Relaxed structures: Pm-3m NiAl(110) on Pm-3m CuAu3(110)

2 cells of NiAl(110) on 1 of CuAu3(110), with [1-10] along [001]; the film is strained by −1.0% and −1.0% in the plane and +0.7% along its normal. The learned potential PET-MAD placed the film on the substrate, for up to three pairs of terminations. DFT then relaxed up to 6 Å on each side of the interface, with the rest of the substrate held and the rest of the film rigid, and the same atoms of each slab alone.

The interface (12 Al, 15 Au, 5 Cu and 12 Ni atoms), relaxed in r2SCAN+rVV10:
44
Lattice="3.9988 0 0 0 5.6551 0 0 0 38.4" pbc="T T F"
Au 2 1.36 6.842
Au 2.001 4.301 6.846
Cu 0 0.005 8.118
Au 0.001 2.829 8.152
Au 1.999 1.426 9.648
Au 1.999 4.231 9.649
Au 0 0.001 11.03
Cu 3.998 2.83 11.035
Au 1.999 1.414 12.457
Au 1.999 4.241 12.457
Cu 0 0 13.871
Au 0 2.828 13.871
Au 2 1.415 15.289
Au 2 4.239 15.29
Au 0.001 0.001 16.69
Cu 0 2.828 16.687
Au 2.001 1.403 18.152
Au 2.001 4.26 18.153
Cu 0.002 0.005 19.43
Au 0.002 2.831 19.432
Al 2.003 0.005 21.224
Al 2.002 2.832 21.248
Ni 0.003 1.362 21.556
Ni 0.003 4.302 21.556
Ni 2.003 1.422 23.374
Ni 2.003 4.243 23.374
Al 0.004 0.005 23.487
Al 0.004 2.832 23.45
Al 2.004 2.832 25.45
Al 2.004 0.005 25.452
Ni 0.005 1.423 25.473
Ni 0.005 4.242 25.473
Al 0.005 0.005 27.503
Ni 2.005 1.419 27.511
Al 0.005 2.833 27.503
Ni 2.005 4.246 27.511
Al 2.004 0.005 29.544
Ni 0.005 1.418 29.492
Al 2.004 2.833 29.544
Ni 0.005 4.246 29.492
Ni 2.004 1.419 31.479
Ni 2.004 4.247 31.479
Al 0.005 0.006 31.631
Al 0.005 2.834 31.631

The strained slab of Pm-3m NiAl(110) alone (12 Al and 12 Ni atoms), relaxed in r2SCAN+rVV10:
24
Lattice="3.9988 0 0 0 5.6551 0 0 0 24" pbc="T T F"
Al 2.008 0.007 6.797
Al 2.008 2.834 6.797
Ni 0.008 1.421 7.018
Ni 0.008 4.248 7.018
Al 0.009 0.007 8.932
Ni 2.008 1.421 8.945
Al 0.009 2.834 8.932
Ni 2.008 4.248 8.945
Al 2.008 0.007 10.972
Ni 0.009 1.421 10.954
Al 2.008 2.834 10.972
Ni 0.009 4.248 10.954
Al 0.009 0.007 13.008
Ni 2.008 1.42 13.017
Al 0.009 2.834 13.008
Ni 2.008 4.248 13.017
Al 2.008 0.007 15.05
Ni 0.009 1.42 14.998
Al 2.008 2.834 15.05
Ni 0.009 4.247 14.998
Ni 2.008 1.421 16.984
Ni 2.008 4.248 16.984
Al 0.009 0.008 17.136
Al 0.009 2.835 17.136

The interface (12 Al, 15 Au, 5 Cu and 12 Ni atoms), relaxed in r2SCAN+rVV10:
44
Lattice="3.9988 0 0 0 5.6551 0 0 0 40.32" pbc="T T F"
Au 2.003 4.532 7.38
Au 0.003 2.819 8.475
Cu 0.003 5.654 8.608
Au 2.001 1.325 9.722
Au 1.999 4.126 10.052
Au 0.001 0.047 11.35
Cu 0 2.774 11.342
Au 1.999 1.414 12.766
Au 1.999 4.241 12.766
Cu 0 0 14.18
Au 0 2.828 14.18
Au 2.001 4.308 15.519
Au 2.001 1.478 15.662
Au 0.004 0.021 17.031
Cu 0.002 2.74 17.064
Au 2 4.056 18.236
Au 2.014 1.313 18.625
Cu 0.018 0.077 19.751
Au 0.016 2.698 20.137
Au 2.02 4.587 20.848
Al 0.034 1.663 22.558
Al 0.031 4.511 22.615
Ni 2.034 3.038 22.905
Ni 2.033 0.324 22.951
Ni 0.035 0.264 24.749
Ni 0.036 3.103 24.726
Al 2.035 1.693 24.841
Al 2.035 4.502 24.81
Ni 2.036 0.265 26.824
Al 0.037 1.685 26.807
Ni 2.036 3.101 26.834
Al 0.037 4.508 26.806
Ni 0.037 0.269 28.867
Al 2.037 1.683 28.859
Ni 0.037 3.097 28.867
Al 2.037 4.511 28.859
Ni 2.037 0.269 30.849
Ni 2.037 3.097 30.849
Al 0.037 1.684 30.901
Al 0.037 4.511 30.901
Ni 0.037 0.27 32.835
Ni 0.037 3.097 32.835
Al 2.036 1.684 32.987
Al 2.036 4.512 32.987
